Relaxed surfaces of SbS2 (P-3m1)

Miller indices refer to the conventional cell with roughly a = 3.8 Å, c = 5.7 Å. A slab's termination, or an adsorbate's site, needn't be the most stable one. Unless it was free, the lattice is the bulk crystal's, which may come from another functional.

A (0001) slab (6 S and 3 Sb atoms), relaxed in r2SCAN+rVV10:
9
Lattice="3.6968 0 0 -1.8484 3.2015 0 0 0 29.2708" pbc="T T F"
S 1.848 1.067 7.115
Sb 0 0 8.656
S 0 2.134 10.201
S 1.848 1.067 13.088
Sb 0 0 14.635
S 0 2.134 16.183
S 1.848 1.067 19.07
Sb 0 0 20.615
S 0 2.134 22.156
